Relaxed structures from a DFT study of PH2 adsorbed on Cu(111)

They can include metastable forms and reference structures, such as a clean host or a free molecule. Learned potentials proposed many of the starting structures, and made any amorphous part.

A slab (Cu64H2P), relaxed in rev-vdW-DF2 with the first 32 atoms held:
67
Lattice="10.2041 0 0 -5.102 8.837 0 0 0 22.5" pbc="T T F"
Cu 1.276 0.736 6
Cu 3.826 0.736 6
Cu 6.378 0.736 6
Cu 8.929 0.736 6
Cu 0 2.946 6
Cu 2.551 2.946 6
Cu 5.102 2.946 6
Cu 7.653 2.946 6
Cu -1.276 5.155 6
Cu 1.275 5.155 6
Cu 3.826 5.155 6
Cu 6.378 5.155 6
Cu -2.551 7.364 6
Cu 0 7.364 6
Cu 2.551 7.364 6
Cu 5.102 7.364 6
Cu 0 0 8.083
Cu 2.551 0 8.083
Cu 5.102 0 8.083
Cu 7.653 0 8.083
Cu -1.276 2.209 8.083
Cu 1.275 2.209 8.083
Cu 3.826 2.209 8.083
Cu 6.378 2.209 8.083
Cu -2.551 4.418 8.083
Cu 0 4.418 8.083
Cu 2.551 4.418 8.083
Cu 5.102 4.418 8.083
Cu -3.827 6.628 8.083
Cu -1.276 6.628 8.083
Cu 1.276 6.628 8.083
Cu 3.826 6.628 8.083
Cu -0.038 1.486 10.14
Cu 2.517 1.484 10.149
Cu 5.07 1.491 10.146
Cu 7.62 1.489 10.142
Cu 1.24 3.697 10.148
Cu 3.794 3.698 10.15
Cu 6.351 3.701 10.149
Cu 2.517 5.908 10.145
Cu 5.075 5.912 10.145
Cu 1.238 8.116 10.142
Cu 3.793 8.117 10.144
Cu -1.312 3.716 10.17
Cu -2.573 5.915 10.171
Cu -0.046 5.901 10.159
Cu -3.842 8.105 10.169
Cu -1.32 8.112 10.159
Cu 1.219 0.779 12.206
Cu 3.791 0.782 12.2
Cu 6.334 0.754 12.209
Cu 8.88 0.753 12.209
Cu -0.029 2.942 12.205
Cu 7.597 2.938 12.202
Cu 2.515 2.968 12.215
Cu 5.057 2.965 12.213
Cu 1.253 5.168 12.2
Cu 3.783 5.176 12.211
Cu 6.308 5.157 12.181
Cu -0.019 7.4 12.177
Cu 2.507 7.383 12.208
Cu 5.036 7.385 12.204
Cu -1.289 5.1 12.297
Cu -2.629 7.456 12.301
P -1.935 6.289 14.081
H -2.871 5.77 15.017
H -0.975 6.8 14.999

A slab (Cu64H2P), relaxed in rev-vdW-DF2 with the first 32 atoms held:
67
Lattice="10.2041 0 0 -5.102 8.837 0 0 0 22.5" pbc="T T F"
Cu 1.276 0.736 6
Cu 3.826 0.736 6
Cu 6.378 0.736 6
Cu 8.929 0.736 6
Cu 0 2.946 6
Cu 2.551 2.946 6
Cu 5.102 2.946 6
Cu 7.653 2.946 6
Cu -1.276 5.155 6
Cu 1.275 5.155 6
Cu 3.826 5.155 6
Cu 6.378 5.155 6
Cu -2.551 7.364 6
Cu 0 7.364 6
Cu 2.551 7.364 6
Cu 5.102 7.364 6
Cu 0 0 8.083
Cu 2.551 0 8.083
Cu 5.102 0 8.083
Cu 7.653 0 8.083
Cu -1.276 2.209 8.083
Cu 1.275 2.209 8.083
Cu 3.826 2.209 8.083
Cu 6.378 2.209 8.083
Cu -2.551 4.418 8.083
Cu 0 4.418 8.083
Cu 2.551 4.418 8.083
Cu 5.102 4.418 8.083
Cu -3.827 6.628 8.083
Cu -1.276 6.628 8.083
Cu 1.276 6.628 8.083
Cu 3.826 6.628 8.083
Cu -0.031 1.499 10.139
Cu -1.306 3.703 10.141
Cu 1.244 3.702 10.143
Cu 3.796 3.695 10.145
Cu 6.348 3.695 10.149
Cu -2.582 5.909 10.146
Cu -0.032 5.916 10.142
Cu 2.52 5.912 10.146
Cu 5.072 5.911 10.15
Cu -3.853 8.124 10.148
Cu 3.796 8.124 10.148
Cu 2.539 1.484 10.17
Cu 5.07 1.48 10.171
Cu 7.605 1.487 10.17
Cu -1.308 8.133 10.158
Cu 1.244 8.136 10.158
Cu 1.21 0.763 12.206
Cu 8.916 0.763 12.206
Cu -0.039 2.979 12.209
Cu 2.5 2.991 12.204
Cu 5.065 3.003 12.182
Cu 7.631 2.997 12.202
Cu -1.313 5.183 12.209
Cu 1.237 5.183 12.208
Cu 3.786 5.182 12.212
Cu 6.338 5.183 12.213
Cu -2.609 7.372 12.199
Cu -0.041 7.362 12.177
Cu 2.529 7.377 12.2
Cu 5.064 7.383 12.215
Cu 3.707 0.756 12.3
Cu 6.419 0.775 12.296
P 5.065 0.724 14.08
H 5.044 1.792 15.021
H 0.002 8.471 14.994

A slab (Cu64H2P), relaxed in rev-vdW-DF2 with the first 32 atoms held:
67
Lattice="10.2041 0 0 -5.102 8.837 0 0 0 22.5" pbc="T T F"
Cu 1.276 0.736 6
Cu 3.826 0.736 6
Cu 6.378 0.736 6
Cu 8.929 0.736 6
Cu 0 2.946 6
Cu 2.551 2.946 6
Cu 5.102 2.946 6
Cu 7.653 2.946 6
Cu -1.276 5.155 6
Cu 1.275 5.155 6
Cu 3.826 5.155 6
Cu 6.378 5.155 6
Cu -2.551 7.364 6
Cu 0 7.364 6
Cu 2.551 7.364 6
Cu 5.102 7.364 6
Cu 0 0 8.083
Cu 2.551 0 8.083
Cu 5.102 0 8.083
Cu 7.653 0 8.083
Cu -1.276 2.209 8.083
Cu 1.275 2.209 8.083
Cu 3.826 2.209 8.083
Cu 6.378 2.209 8.083
Cu -2.551 4.418 8.083
Cu 0 4.418 8.083
Cu 2.551 4.418 8.083
Cu 5.102 4.418 8.083
Cu -3.827 6.628 8.083
Cu -1.276 6.628 8.083
Cu 1.276 6.628 8.083
Cu 3.826 6.628 8.083
Cu -0.032 1.493 10.14
Cu -1.31 3.7 10.141
Cu 1.243 3.7 10.143
Cu -2.581 5.909 10.139
Cu -0.034 5.909 10.14
Cu 2.516 5.907 10.14
Cu 2.532 1.486 10.161
Cu 5.07 1.49 10.161
Cu 7.609 1.488 10.16
Cu 3.808 3.69 10.161
Cu 6.334 3.696 10.162
Cu 5.071 5.908 10.151
Cu -3.858 8.117 10.15
Cu -1.308 8.129 10.161
Cu 1.24 8.13 10.159
Cu 3.796 8.118 10.151
Cu 1.225 0.757 12.201
Cu 8.898 0.757 12.203
Cu -0.043 2.968 12.207
Cu 2.483 2.984 12.193
Cu 7.637 2.984 12.191
Cu -1.318 5.178 12.209
Cu 1.233 5.178 12.207
Cu 3.782 5.188 12.199
Cu 6.341 5.191 12.2
Cu -2.601 7.378 12.203
Cu -0.043 7.355 12.189
Cu 2.518 7.378 12.203
Cu 5.062 7.387 12.217
Cu 3.771 0.74 12.258
Cu 6.349 0.742 12.255
Cu 5.065 2.986 12.269
P 5.059 1.759 14.213
H 3.983 0.772 14.276
H 6.122 0.76 14.287

A slab (Cu64H2P), relaxed in rev-vdW-DF2 with the first 32 atoms held:
67
Lattice="10.2041 0 0 -5.102 8.837 0 0 0 22.5" pbc="T T F"
Cu 1.276 0.736 6
Cu 3.826 0.736 6
Cu 6.378 0.736 6
Cu 8.929 0.736 6
Cu 0 2.946 6
Cu 2.551 2.946 6
Cu 5.102 2.946 6
Cu 7.653 2.946 6
Cu -1.276 5.155 6
Cu 1.275 5.155 6
Cu 3.826 5.155 6
Cu 6.378 5.155 6
Cu -2.551 7.364 6
Cu 0 7.364 6
Cu 2.551 7.364 6
Cu 5.102 7.364 6
Cu 0 0 8.083
Cu 2.551 0 8.083
Cu 5.102 0 8.083
Cu 7.653 0 8.083
Cu -1.276 2.209 8.083
Cu 1.275 2.209 8.083
Cu 3.826 2.209 8.083
Cu 6.378 2.209 8.083
Cu -2.551 4.418 8.083
Cu 0 4.418 8.083
Cu 2.551 4.418 8.083
Cu 5.102 4.418 8.083
Cu -3.827 6.628 8.083
Cu -1.276 6.628 8.083
Cu 1.276 6.628 8.083
Cu 3.826 6.628 8.083
Cu 2.52 1.496 10.148
Cu 5.076 1.496 10.148
Cu 3.795 3.708 10.139
Cu -2.582 5.904 10.145
Cu -0.029 5.905 10.148
Cu 2.52 5.912 10.142
Cu 5.07 5.912 10.143
Cu -3.858 8.122 10.146
Cu -1.306 8.121 10.15
Cu 1.244 8.118 10.146
Cu 3.795 8.126 10.143
Cu -0.031 1.508 10.158
Cu 7.621 1.505 10.158
Cu -1.307 3.689 10.172
Cu 1.227 3.697 10.169
Cu 6.366 3.693 10.17
Cu 1.253 0.749 12.201
Cu 6.32 0.744 12.199
Cu 8.888 0.735 12.177
Cu 3.789 0.756 12.215
Cu 2.539 2.973 12.206
Cu 5.036 2.972 12.206
Cu -1.312 5.213 12.181
Cu 1.254 5.206 12.202
Cu 3.788 5.189 12.209
Cu 6.326 5.201 12.204
Cu -2.591 7.391 12.212
Cu -0.039 7.393 12.213
Cu 2.514 7.393 12.209
Cu 5.064 7.392 12.208
Cu 0.041 2.984 12.297
Cu 7.533 2.966 12.3
P -1.313 2.941 14.08
H 8.932 1.854 14.997
H -1.332 4.011 15.018
